Relaxed surfaces of GeV2Rh5 (Cmmm)

Miller indices refer to the conventional cell with roughly a = 7.8 Å, b = 7.3 Å, c = 3.9 Å. A slab's termination, or an adsorbate's site, needn't be the most stable one. Unless it was free, the lattice is the bulk crystal's, which may come from another functional.

A (221) slab with H added as an adsorbate (8 Ge, 1 H, 40 Rh and 16 V atoms, net moment 0.5 μB), relaxed in RPBE with the first 32 atoms held:
65
Lattice="-4.7462 9.481 0 -10.8259 0 0 0 0 21.5213" pbc="T T F"
Ge -10.23 6.176 6.086
Ge -4.818 6.176 6.086
Rh -7.782 1.551 6.213
Rh -2.369 1.551 6.213
Rh -9.084 3.914 6.186
Rh -3.671 3.914 6.186
Rh -12.874 6.305 6.246
Rh -7.461 6.305 6.246
V -13.823 8.74 6.202
V -8.41 8.74 6.202
Rh -10.465 1.528 6.278
Rh -5.052 1.528 6.278
V -11.84 3.738 6.429
V -6.427 3.738 6.429
Rh -11.162 8.506 6.391
Rh -5.749 8.506 6.391
V -9.081 2.423 8.111
V -3.668 2.423 8.111
Rh -9.153 7.161 8.293
Rh -3.741 7.161 8.293
Rh -10.494 4.739 8.433
Rh -5.081 4.739 8.433
Rh -7.805 4.77 8.433
Rh -2.392 4.77 8.433
V -11.901 6.968 8.411
V -6.488 6.968 8.411
Rh -12.874 9.446 8.397
Rh -7.461 9.446 8.397
Ge -10.188 9.466 8.429
Ge -4.775 9.466 8.429
Rh -11.885 2.287 8.564
Rh -6.472 2.287 8.564
Rh -9.75 0.94 10.458
Rh -4.361 0.931 10.462
Ge -10.79 3.235 10.588
Ge -5.381 3.235 10.589
Rh -8.093 3.258 10.641
Rh -2.699 3.252 10.623
V -9.086 5.732 10.603
V -3.673 5.732 10.608
Rh -13.18 7.93 10.585
Rh -7.77 7.933 10.594
Rh -10.493 7.958 10.586
Rh -5.077 7.967 10.589
Rh -11.835 5.535 10.727
Rh -6.415 5.547 10.725
V -7.158 0.791 10.917
V -1.748 0.8 10.904
Rh -9.826 4.199 12.629
Rh -4.408 4.199 12.624
V -14.57 8.937 12.599
V -9.134 8.947 12.595
Rh -11.196 1.703 12.732
Rh -8.477 1.644 12.824
Rh -5.771 1.681 12.754
Rh -3.045 1.668 12.802
V -12.577 3.957 12.818
V -7.167 3.998 12.827
Rh -13.53 6.399 12.774
Rh -8.109 6.398 12.778
Rh -11.897 8.765 12.833
Rh -6.486 8.788 12.835
Ge -10.757 6.516 12.933
Ge -5.352 6.518 12.941
H -7.094 2.214 13.895

A (221) slab with H added as an adsorbate (8 Ge, 1 H, 40 Rh and 16 V atoms, net moment 0.4 μB), relaxed in RPBE with the first 32 atoms held:
65
Lattice="-4.7462 9.481 0 -10.8259 0 0 0 0 21.5213" pbc="T T F"
Ge -10.23 6.176 6.086
Ge -4.818 6.176 6.086
Rh -7.782 1.551 6.213
Rh -2.369 1.551 6.213
Rh -9.084 3.914 6.186
Rh -3.671 3.914 6.186
Rh -12.874 6.305 6.246
Rh -7.461 6.305 6.246
V -13.823 8.74 6.202
V -8.41 8.74 6.202
Rh -10.465 1.528 6.278
Rh -5.052 1.528 6.278
V -11.84 3.738 6.429
V -6.427 3.738 6.429
Rh -11.162 8.506 6.391
Rh -5.749 8.506 6.391
V -9.081 2.423 8.111
V -3.668 2.423 8.111
Rh -9.153 7.161 8.293
Rh -3.741 7.161 8.293
Rh -10.494 4.739 8.433
Rh -5.081 4.739 8.433
Rh -7.805 4.77 8.433
Rh -2.392 4.77 8.433
V -11.901 6.968 8.411
V -6.488 6.968 8.411
Rh -12.874 9.446 8.397
Rh -7.461 9.446 8.397
Ge -10.188 9.466 8.429
Ge -4.775 9.466 8.429
Rh -11.885 2.287 8.564
Rh -6.472 2.287 8.564
Rh -9.761 0.938 10.449
Rh -4.36 0.936 10.456
Ge -10.79 3.236 10.589
Rh -8.099 3.248 10.633
Ge -5.38 3.236 10.589
Rh -2.697 3.254 10.626
V -9.086 5.734 10.606
V -3.668 5.738 10.611
Rh -13.177 7.934 10.581
Rh -7.771 7.939 10.598
Rh -10.491 7.962 10.591
Rh -5.074 7.964 10.594
Rh -11.833 5.538 10.728
Rh -6.417 5.543 10.732
V -7.165 0.8 10.905
V -1.748 0.804 10.905
Rh -9.819 4.198 12.628
Rh -4.409 4.197 12.627
V -14.577 8.941 12.589
V -9.12 8.943 12.587
Rh -11.19 1.699 12.737
Rh -8.463 1.66 12.846
Rh -5.782 1.7 12.779
Rh -3.045 1.667 12.807
V -12.569 3.957 12.822
V -7.153 3.991 12.811
Rh -13.525 6.403 12.777
Rh -8.113 6.406 12.776
Rh -6.481 8.79 12.836
Ge -10.761 6.525 12.932
Ge -5.346 6.52 12.945
Rh -11.881 8.794 12.864
H -7.101 0.926 13.882

A (221) slab with H added as an adsorbate (8 Ge, 1 H, 40 Rh and 16 V atoms, net moment 0.6 μB), relaxed in RPBE with the first 32 atoms held:
65
Lattice="-4.7462 9.481 0 -10.8259 0 0 0 0 21.5213" pbc="T T F"
Ge -10.23 6.176 6.086
Ge -4.818 6.176 6.086
Rh -7.782 1.551 6.213
Rh -2.369 1.551 6.213
Rh -9.084 3.914 6.186
Rh -3.671 3.914 6.186
Rh -12.874 6.305 6.246
Rh -7.461 6.305 6.246
V -13.823 8.74 6.202
V -8.41 8.74 6.202
Rh -10.465 1.528 6.278
Rh -5.052 1.528 6.278
V -11.84 3.738 6.429
V -6.427 3.738 6.429
Rh -11.162 8.506 6.391
Rh -5.749 8.506 6.391
V -9.081 2.423 8.111
V -3.668 2.423 8.111
Rh -9.153 7.161 8.293
Rh -3.741 7.161 8.293
Rh -10.494 4.739 8.433
Rh -5.081 4.739 8.433
Rh -7.805 4.77 8.433
Rh -2.392 4.77 8.433
V -11.901 6.968 8.411
V -6.488 6.968 8.411
Rh -12.874 9.446 8.397
Rh -7.461 9.446 8.397
Ge -10.188 9.466 8.429
Ge -4.775 9.466 8.429
Rh -11.885 2.287 8.564
Rh -6.472 2.287 8.564
Rh -9.779 0.929 10.465
Rh -4.35 0.936 10.455
Ge -10.781 3.239 10.596
Ge -5.378 3.233 10.591
Rh -8.121 3.26 10.628
Rh -2.675 3.252 10.635
V -9.082 5.733 10.606
V -3.668 5.725 10.6
Rh -13.184 7.928 10.592
Rh -7.764 7.928 10.587
Rh -10.494 7.963 10.587
Rh -5.076 7.951 10.588
Rh -11.822 5.538 10.731
Rh -6.416 5.531 10.733
V -7.158 0.791 10.904
V -1.751 0.783 10.898
Rh -4.395 4.184 12.635
V -14.565 8.971 12.6
V -9.151 8.955 12.594
Rh -5.783 1.695 12.736
Rh -9.822 4.168 12.679
Rh -3.061 1.635 12.802
Rh -11.183 1.666 12.772
Rh -8.455 1.651 12.797
V -12.615 3.978 12.834
V -7.176 3.956 12.819
Rh -13.517 6.376 12.774
Rh -8.111 6.394 12.773
Rh -11.902 8.775 12.834
Rh -6.476 8.776 12.826
Ge -10.74 6.523 12.922
Ge -5.333 6.513 12.93
H -11.039 3.257 13.756

A (221) slab with N added as an adsorbate (8 Ge, 1 N, 40 Rh and 16 V atoms, net moment 1.3 μB), relaxed in RPBE with the first 32 atoms held:
65
Lattice="-4.7462 9.481 0 -10.8259 0 0 0 0 21.5213" pbc="T T F"
Ge -10.23 6.176 6.086
Ge -4.818 6.176 6.086
Rh -7.782 1.551 6.213
Rh -2.369 1.551 6.213
Rh -9.084 3.914 6.186
Rh -3.671 3.914 6.186
Rh -12.874 6.305 6.246
Rh -7.461 6.305 6.246
V -13.823 8.74 6.202
V -8.41 8.74 6.202
Rh -10.465 1.528 6.278
Rh -5.052 1.528 6.278
V -11.84 3.738 6.429
V -6.427 3.738 6.429
Rh -11.162 8.506 6.391
Rh -5.749 8.506 6.391
V -9.081 2.423 8.111
V -3.668 2.423 8.111
Rh -9.153 7.161 8.293
Rh -3.741 7.161 8.293
Rh -10.494 4.739 8.433
Rh -5.081 4.739 8.433
Rh -7.805 4.77 8.433
Rh -2.392 4.77 8.433
V -11.901 6.968 8.411
V -6.488 6.968 8.411
Rh -12.874 9.446 8.397
Rh -7.461 9.446 8.397
Ge -10.188 9.466 8.429
Ge -4.775 9.466 8.429
Rh -11.885 2.287 8.564
Rh -6.472 2.287 8.564
Rh -9.73 0.945 10.477
Rh -4.376 0.935 10.465
Ge -10.781 3.24 10.581
Ge -5.428 3.234 10.613
Rh -8.081 3.254 10.641
Rh -2.721 3.255 10.612
V -9.065 5.713 10.617
V -3.686 5.716 10.605
Rh -13.18 7.926 10.579
Rh -10.49 7.943 10.591
Rh -7.773 7.952 10.6
Rh -5.075 7.981 10.593
Rh -11.844 5.533 10.72
Rh -6.432 5.573 10.701
V -7.155 0.734 10.882
V -1.753 0.803 10.884
Rh -9.817 4.219 12.623
Rh -4.435 4.213 12.619
V -14.558 8.961 12.624
V -9.159 8.977 12.592
Rh -11.207 1.732 12.705
Rh -8.498 1.575 12.834
Rh -5.767 1.613 12.773
Rh -3.053 1.678 12.783
V -12.592 3.966 12.796
Rh -13.54 6.384 12.765
Rh -8.134 6.449 12.792
Rh -11.914 8.707 12.831
Rh -6.485 8.81 12.832
Ge -5.354 6.545 12.927
V -7.177 4.048 12.955
Ge -10.769 6.495 12.953
N -7.096 2.626 13.947

A (221) slab with N added as an adsorbate (8 Ge, 1 N, 40 Rh and 16 V atoms, net moment 1.3 μB), relaxed in RPBE with the first 32 atoms held:
65
Lattice="-4.7462 9.481 0 -10.8259 0 0 0 0 21.5213" pbc="T T F"
Ge -10.23 6.176 6.086
Ge -4.818 6.176 6.086
Rh -7.782 1.551 6.213
Rh -2.369 1.551 6.213
Rh -9.084 3.914 6.186
Rh -3.671 3.914 6.186
Rh -12.874 6.305 6.246
Rh -7.461 6.305 6.246
V -13.823 8.74 6.202
V -8.41 8.74 6.202
Rh -10.465 1.528 6.278
Rh -5.052 1.528 6.278
V -11.84 3.738 6.429
V -6.427 3.738 6.429
Rh -11.162 8.506 6.391
Rh -5.749 8.506 6.391
V -9.081 2.423 8.111
V -3.668 2.423 8.111
Rh -9.153 7.161 8.293
Rh -3.741 7.161 8.293
Rh -10.494 4.739 8.433
Rh -5.081 4.739 8.433
Rh -7.805 4.77 8.433
Rh -2.392 4.77 8.433
V -11.901 6.968 8.411
V -6.488 6.968 8.411
Rh -12.874 9.446 8.397
Rh -7.461 9.446 8.397
Ge -10.188 9.466 8.429
Ge -4.775 9.466 8.429
Rh -11.885 2.287 8.564
Rh -6.472 2.287 8.564
Rh -4.352 0.945 10.441
Rh -9.746 0.928 10.487
Ge -10.782 3.223 10.584
Rh -8.09 3.272 10.64
Ge -5.388 3.25 10.59
Rh -2.695 3.26 10.631
V -9.08 5.719 10.605
V -3.68 5.728 10.606
Rh -13.18 7.907 10.587
Rh -7.776 7.928 10.585
Rh -10.502 7.975 10.57
Rh -5.075 7.965 10.594
Rh -6.421 5.562 10.712
Rh -11.799 5.519 10.762
V -7.154 0.79 10.884
V -1.765 0.787 10.889
V -14.589 8.93 12.617
V -9.151 8.963 12.575
Rh -11.261 1.687 12.721
Rh -5.777 1.674 12.709
Rh -9.911 4.216 12.682
Rh -4.407 4.177 12.651
Rh -8.535 1.576 12.841
Rh -3.085 1.642 12.803
V -12.592 3.948 12.824
Rh -13.547 6.393 12.772
Rh -8.126 6.436 12.764
Rh -11.913 8.786 12.815
Rh -6.507 8.777 12.831
V -7.095 4.02 12.902
Ge -5.355 6.512 12.948
Ge -10.773 6.551 12.933
N -8.456 3.353 13.791

A (221) slab with N added as an adsorbate (8 Ge, 1 N, 40 Rh and 16 V atoms, net moment 1.2 μB), relaxed in RPBE with the first 32 atoms held:
65
Lattice="-4.7462 9.481 0 -10.8259 0 0 0 0 21.5213" pbc="T T F"
Ge -10.23 6.176 6.086
Ge -4.818 6.176 6.086
Rh -7.782 1.551 6.213
Rh -2.369 1.551 6.213
Rh -9.084 3.914 6.186
Rh -3.671 3.914 6.186
Rh -12.874 6.305 6.246
Rh -7.461 6.305 6.246
V -13.823 8.74 6.202
V -8.41 8.74 6.202
Rh -10.465 1.528 6.278
Rh -5.052 1.528 6.278
V -11.84 3.738 6.429
V -6.427 3.738 6.429
Rh -11.162 8.506 6.391
Rh -5.749 8.506 6.391
V -9.081 2.423 8.111
V -3.668 2.423 8.111
Rh -9.153 7.161 8.293
Rh -3.741 7.161 8.293
Rh -10.494 4.739 8.433
Rh -5.081 4.739 8.433
Rh -7.805 4.77 8.433
Rh -2.392 4.77 8.433
V -11.901 6.968 8.411
V -6.488 6.968 8.411
Rh -12.874 9.446 8.397
Rh -7.461 9.446 8.397
Ge -10.188 9.466 8.429
Ge -4.775 9.466 8.429
Rh -11.885 2.287 8.564
Rh -6.472 2.287 8.564
Rh -9.796 0.919 10.482
Rh -4.339 0.931 10.453
Ge -5.368 3.232 10.59
Rh -2.658 3.234 10.643
Ge -10.77 3.253 10.58
Rh -8.13 3.27 10.635
V -9.088 5.717 10.601
V -3.666 5.708 10.614
Rh -13.183 7.937 10.59
Rh -7.762 7.918 10.584
Rh -5.07 7.937 10.597
Rh -10.49 7.963 10.579
Rh -11.84 5.533 10.741
Rh -6.421 5.524 10.728
V -7.155 0.783 10.878
V -1.762 0.768 10.883
Rh -4.402 4.19 12.647
V -9.146 8.949 12.594
V -14.552 8.965 12.61
Rh -5.776 1.694 12.72
Rh -9.823 4.109 12.725
Rh -11.153 1.643 12.771
Rh -8.418 1.622 12.787
Rh -3.081 1.585 12.794
V -7.166 3.951 12.825
Rh -13.553 6.422 12.786
Rh -8.117 6.378 12.766
Rh -11.869 8.775 12.825
Rh -6.476 8.762 12.82
V -12.634 4.067 12.896
Ge -10.715 6.532 12.888
Ge -5.359 6.502 12.941
N -11.402 3.29 13.876

A (221) slab (8 Ge, 40 Rh and 16 V atoms), relaxed in RPBE with the first 32 atoms held:
64
Lattice="-4.7462 9.481 0 -10.8259 0 0 0 0 21.5213" pbc="T T F"
Ge -10.23 6.176 6.086
Ge -4.818 6.176 6.086
Rh -7.782 1.551 6.213
Rh -2.369 1.551 6.213
Rh -9.084 3.914 6.186
Rh -3.671 3.914 6.186
Rh -12.874 6.305 6.246
Rh -7.461 6.305 6.246
V -13.823 8.74 6.202
V -8.41 8.74 6.202
Rh -10.465 1.528 6.278
Rh -5.052 1.528 6.278
V -11.84 3.738 6.429
V -6.427 3.738 6.429
Rh -11.162 8.506 6.391
Rh -5.749 8.506 6.391
V -9.081 2.423 8.111
V -3.668 2.423 8.111
Rh -9.153 7.161 8.293
Rh -3.741 7.161 8.293
Rh -10.494 4.739 8.433
Rh -5.081 4.739 8.433
Rh -7.805 4.77 8.433
Rh -2.392 4.77 8.433
V -11.901 6.968 8.411
V -6.488 6.968 8.411
Rh -12.874 9.446 8.397
Rh -7.461 9.446 8.397
Ge -10.188 9.466 8.429
Ge -4.775 9.466 8.429
Rh -11.885 2.287 8.564
Rh -6.472 2.287 8.564
Rh -9.762 0.93 10.459
Rh -4.351 0.933 10.455
Ge -10.793 3.23 10.591
Ge -5.386 3.23 10.59
Rh -8.105 3.253 10.628
Rh -2.697 3.254 10.626
V -9.085 5.723 10.61
V -3.673 5.726 10.612
Rh -13.179 7.927 10.587
Rh -7.765 7.927 10.586
Rh -10.488 7.959 10.59
Rh -5.076 7.957 10.59
Rh -11.829 5.539 10.728
Rh -6.417 5.538 10.724
V -7.158 0.784 10.905
V -1.745 0.788 10.91
Rh -9.823 4.192 12.63
Rh -4.416 4.188 12.629
V -14.56 8.96 12.592
V -9.144 8.96 12.587
Rh -11.188 1.692 12.74
Rh -5.776 1.687 12.74
Rh -8.456 1.661 12.807
Rh -3.045 1.662 12.809
V -12.575 3.955 12.812
V -7.158 3.956 12.824
Rh -13.53 6.39 12.774
Rh -8.116 6.396 12.773
Rh -11.9 8.781 12.832
Rh -6.486 8.781 12.836
Ge -10.756 6.52 12.938
Ge -5.346 6.519 12.934
